Relaxed point defects in TiSiO4 (F-43m)

Each is one defect in a periodic cell, named by the atoms that it adds and removes. Nearby atoms may have rearranged, and its site needn't be the most stable one. Unless it was free, the lattice is the bulk crystal's, which may come from another functional.

Ti in place of one O atom (O31Si8Ti9, charge +1, atomic moments summing to 2.5 μB), loosely relaxed in r2SCAN:
48
Lattice="-7.8897 0 7.8897 0 7.8897 7.8897 -7.8897 7.8897 0" pbc="T T T"
O -8.549 7.247 1.487
Ti -7.408 8.361 2.838
Ti -0.041 3.832 3.806
Ti -4.049 7.852 3.805
Ti -7.87 3.921 4.057
Ti -11.865 7.895 4.064
O -5.166 6.85 4.821
O -8.935 10.602 4.815
O -6.77 4.788 5.211
O -10.999 9 5.215
Si -5.874 5.911 5.961
Si -9.873 9.897 5.959
O -4.747 5.202 6.897
O -6.83 6.861 6.858
O -8.923 8.943 6.858
O -10.578 11.029 6.892
Ti -7.705 0.195 7.781
Ti -7.901 7.877 7.911
Ti -4.039 11.744 7.872
Ti -11.598 12.066 7.954
O -10.839 4.947 8.817
O -8.958 6.814 8.913
O -12.715 10.959 8.935
O -10.487 13.175 8.929
O -6.895 8.889 9.001
O -5.013 10.746 9.008
Si -13.827 9.84 9.377
Si -9.923 5.854 9.787
Si -5.954 9.818 9.939
Si -9.636 14.033 10.012
O -13.148 8.738 10.537
O -14.931 10.513 10.541
O -9.005 4.885 10.724
O -10.882 6.778 10.729
O -5.025 8.877 10.878
O -6.888 10.761 10.872
O -8.728 13.066 10.946
O -10.615 14.92 10.951
O -10.898 8.88 12.757
O -9.076 10.798 12.819
O -14.801 12.765 12.765
O -12.883 14.588 12.833
Si -9.975 9.81 13.741
Si -13.878 13.692 13.751
O -8.98 8.941 14.699
O -10.956 10.674 14.69
O -13.021 12.715 14.712
O -14.753 14.691 14.699

Si in place of one O atom (O31Si9Ti8, charge +2), loosely relaxed in r2SCAN:
48
Lattice="-7.8897 0 7.8897 0 7.8897 7.8897 -7.8897 7.8897 0" pbc="T T T"
Ti -3.876 0.084 3.945
Ti -7.803 4.023 3.94
Ti -0.19 3.994 3.894
Ti -3.911 7.705 3.908
Si -6.752 9.035 4.098
O -6.753 4.927 5.119
O -4.908 6.832 5.093
O -10.864 9.05 5.102
O -8.975 10.916 5.086
Si -9.908 9.937 6.047
Si -5.879 5.9 6.06
O -6.827 6.902 6.898
O -8.904 9 6.894
O -10.782 10.874 7.043
O -4.935 5.042 7.063
Ti -7.787 0.103 7.744
Ti -4.081 11.698 7.657
Ti -7.929 7.89 7.945
Ti -11.784 11.912 8.106
O -10.905 4.903 8.632
O -5.06 10.686 8.766
O -9.035 6.786 8.864
O -8.754 14.916 8.886
O -10.681 12.998 9.042
O -6.954 8.862 9.091
O -12.914 10.787 9.134
Si -14.008 9.676 9.515
Si -10.016 5.781 9.641
Si -5.927 9.856 9.861
Si -9.693 13.983 9.884
O -9.127 4.786 10.596
O -11.003 6.642 10.628
O -4.932 8.983 10.797
O -6.769 10.891 10.783
O -8.689 13.111 10.802
O -10.564 14.992 10.797
O -13.33 8.678 10.897
O -15.005 10.34 10.895
O -10.653 8.792 12.63
O -14.88 13.03 12.616
O -8.987 10.859 12.716
O -12.79 14.668 12.742
Si -9.852 9.843 13.616
Si -13.83 13.809 13.621
O -10.945 10.623 14.507
O -13.079 12.695 14.511
O -8.831 9.016 14.613
O -14.652 14.836 14.616

Si in place of one O atom (O31Si9Ti8, charge +4), loosely relaxed in r2SCAN:
48
Lattice="-7.8897 0 7.8897 0 7.8897 7.8897 -7.8897 7.8897 0" pbc="T T T"
Ti -3.704 7.684 4.401
Ti -8.087 12.074 4.41
O -6.889 4.949 4.824
O -10.8 8.888 4.813
O -4.81 6.624 5.259
O -9.141 10.972 5.282
Si -6.033 5.725 5.969
Si -10.043 9.741 5.974
Ti -0.709 7.19 6.625
O -6.969 6.714 6.824
O -9.059 8.804 6.835
O -5.301 4.637 6.945
O -11.145 10.456 6.949
Si -6.546 1.362 6.999
Ti -7.973 7.796 7.881
Ti -12.073 11.588 7.988
O -9.173 14.502 8.148
O -5.004 10.778 8.689
O -6.874 8.887 8.808
O -10.934 12.722 8.766
O -10.863 4.92 8.995
O -8.964 6.788 9.05
O -12.935 10.732 9.497
Si -9.93 13.744 9.527
Si -5.927 9.855 9.685
Si -9.916 5.852 9.938
O -8.844 12.95 10.415
O -10.739 14.829 10.401
O -4.946 8.972 10.642
O -6.833 10.835 10.621
O -8.992 4.933 10.977
O -10.825 6.79 10.973
Si -13.265 10.402 10.989
Ti -3.909 7.876 11.585
Ti -7.914 11.869 11.583
O -12.474 9.252 11.734
O -14.406 11.199 11.741
O -8.959 10.674 12.62
O -12.993 14.728 12.63
O -10.043 8.243 13.5
O -15.43 13.639 13.499
Si -9.576 9.886 13.863
Si -13.787 14.107 13.867
O -10.671 10.701 14.695
O -12.978 13.015 14.705
O -8.27 9.209 14.77
O -14.472 15.416 14.765
Ti -11.823 11.854 15.682

Si in place of one O atom (O31Si9Ti8, charge -2), loosely relaxed in r2SCAN:
48
Lattice="-7.8897 0 7.8897 0 7.8897 7.8897 -7.8897 7.8897 0" pbc="T T T"
Si -7.86 8.516 2.337
Ti -11.755 7.885 3.885
O -6.907 5.103 4.823
O -10.675 8.95 4.873
O -4.911 6.854 4.988
O -8.896 10.962 5.126
Si -5.93 5.926 5.828
Si -9.851 9.908 5.897
O -5.128 4.872 6.765
O -6.838 6.875 6.79
O -10.932 10.674 6.839
O -8.924 8.968 6.853
Ti -7.864 7.907 7.843
Ti -4.236 3.712 7.875
Ti -11.757 3.966 7.885
Ti -8.117 15.579 8.028
O -9.405 14.28 8.414
O -13.256 10.535 8.773
O -8.889 6.835 8.862
O -6.811 8.925 8.907
O -4.957 10.799 8.881
O -10.71 4.94 8.992
O -11.211 12.535 9.119
Si -10.102 13.591 9.689
Si -5.88 9.872 9.834
Si -9.769 5.921 9.878
Si -13.957 9.853 10.151
O -9.042 12.748 10.606
O -10.894 14.626 10.676
O -8.77 5.055 10.804
O -10.699 6.883 10.775
O -4.951 8.945 10.777
O -6.825 10.807 10.755
O -12.623 9.138 10.898
O -14.284 11.207 11.12
Ti -7.927 11.877 11.722
Ti -11.733 7.936 11.855
Ti -15.645 11.979 11.979
O -8.889 10.845 12.837
O -10.636 8.869 12.95
O -12.793 14.839 12.925
O -14.839 13.161 13.112
Si -9.736 9.876 13.846
Si -13.736 13.997 13.969
O -10.746 10.843 14.694
O -12.755 12.935 14.739
O -8.771 9.059 14.801
O -14.451 14.948 15.034

Si in place of one O atom (O31Si9Ti8, charge +3, atomic moments summing to 0.9 μB), loosely relaxed in r2SCAN:
48
Lattice="-7.8897 0 7.8897 0 7.8897 7.8897 -7.8897 7.8897 0" pbc="T T T"
Ti -3.684 7.703 4.408
Ti -8.073 12.093 4.412
O -6.879 4.966 4.828
O -10.796 8.896 4.826
O -4.801 6.634 5.273
O -9.139 10.978 5.283
Si -6.017 5.739 5.97
Si -10.035 9.76 5.974
Ti -0.735 7.16 6.678
O -6.963 6.725 6.825
O -9.05 8.816 6.834
Si -6.567 1.33 6.939
O -5.308 4.647 6.959
O -11.134 10.463 6.96
Ti -7.962 7.811 7.878
Ti -12.108 11.559 8
O -9.243 14.43 8.224
O -4.993 10.792 8.7
O -6.863 8.904 8.801
O -11.015 12.651 8.882
O -10.841 4.942 9.005
O -8.953 6.811 9.044
O -12.994 10.674 9.471
Si -9.963 13.71 9.545
Si -5.915 9.866 9.688
Si -9.898 5.876 9.948
O -10.76 14.794 10.447
O -8.88 12.921 10.455
O -4.946 8.969 10.64
O -6.828 10.832 10.627
O -8.969 4.951 10.96
O -10.817 6.812 10.958
Si -13.292 10.375 10.974
Ti -3.903 7.874 11.595
Ti -7.912 11.876 11.593
O -12.491 9.246 11.726
O -14.418 11.179 11.73
O -8.999 10.733 12.599
O -12.938 14.68 12.602
O -10.143 8.35 13.442
O -15.321 13.53 13.442
Si -9.592 9.91 13.84
Si -13.761 14.082 13.84
O -8.273 9.25 14.708
O -10.648 10.759 14.703
O -12.911 13.028 14.705
O -14.425 15.402 14.703
Ti -11.799 11.873 15.693

Si in place of one O atom (O31Si9Ti8, charge +1, atomic moments summing to 0.5 μB), loosely relaxed in r2SCAN:
48
Lattice="-7.8897 0 7.8897 0 7.8897 7.8897 -7.8897 7.8897 0" pbc="T T T"
Ti -3.932 0.04 3.937
Ti -7.838 3.989 3.939
Si -6.722 9.064 4.127
O -8.989 10.851 4.948
O -6.789 4.954 5.049
O -4.93 6.827 4.977
O -10.875 9.005 5.038
Si -9.899 9.918 5.94
Si -5.879 5.923 5.959
O -6.805 6.905 6.846
O -8.923 8.995 6.836
O -4.938 5.038 6.941
O -10.78 10.878 6.908
Ti -4.018 11.755 7.77
Ti -7.835 0.06 7.867
Ti -7.912 7.905 7.866
Ti -11.841 11.849 7.978
O -10.858 4.916 8.798
O -9.001 6.807 8.802
O -5.037 10.713 8.818
O -12.981 10.704 8.906
O -8.87 14.81 8.9
O -6.946 8.89 9.017
O -10.783 12.891 9.016
Si -14.037 9.639 9.521
Si -9.929 5.86 9.715
Si -5.942 9.851 9.848
Si -9.807 13.871 9.873
O -8.979 4.925 10.657
O -10.879 6.794 10.66
O -13.224 8.749 10.8
O -4.981 8.944 10.782
O -14.928 10.451 10.8
O -6.803 10.858 10.776
O -8.827 12.979 10.796
O -10.708 14.85 10.789
Ti -7.965 3.98 11.782
Ti -11.802 7.828 11.785
O -10.679 8.842 12.76
O -8.926 10.818 12.808
O -14.842 12.977 12.776
O -12.861 14.721 12.815
Si -9.832 9.852 13.726
Si -13.83 13.824 13.739
O -10.867 10.709 14.618
O -12.974 12.791 14.633
O -8.837 9.018 14.733
O -14.657 14.825 14.746

Si in place of one O atom (O31Si9Ti8, charge -1, atomic moments summing to 0.4 μB), loosely relaxed in r2SCAN:
48
Lattice="-7.8897 0 7.8897 0 7.8897 7.8897 -7.8897 7.8897 0" pbc="T T T"
Si -7.768 8.423 2.376
O -6.907 5.104 4.802
O -10.661 8.95 4.833
O -4.902 6.838 4.977
O -8.896 10.944 5.088
Si -5.935 5.917 5.819
Si -9.85 9.897 5.878
O -5.135 4.856 6.752
O -6.837 6.871 6.776
O -8.923 8.963 6.836
O -10.93 10.676 6.813
Ti -4.225 3.715 7.847
Ti -7.863 7.904 7.834
Ti -11.761 3.974 7.903
Ti -8.132 15.562 7.956
O -9.392 14.296 8.426
O -13.236 10.539 8.776
O -8.888 6.841 8.867
O -6.811 8.924 8.893
O -4.955 10.8 8.888
O -10.711 4.94 9.008
O -11.208 12.547 9.086
Si -10.112 13.589 9.691
Si -5.889 9.87 9.829
Si -9.774 5.935 9.882
Si -13.898 9.885 10.159
O -9.045 12.754 10.6
O -6.839 10.809 10.745
O -10.898 14.638 10.663
O -8.789 5.067 10.825
O -10.709 6.896 10.783
O -4.961 8.943 10.777
O -12.618 9.142 10.924
O -14.346 11.194 11.103
Ti -7.933 11.871 11.718
Ti -11.771 15.775 11.773
Ti -11.718 7.931 11.881
Ti -15.666 12.015 12.004
O -8.885 10.837 12.847
O -12.803 14.855 12.943
O -10.623 8.848 12.986
O -14.843 13.173 13.127
Si -9.745 9.893 13.859
Si -13.727 13.995 13.976
O -10.745 10.851 14.711
O -12.755 12.946 14.755
O -8.784 9.082 14.854
O -14.468 14.931 15.054
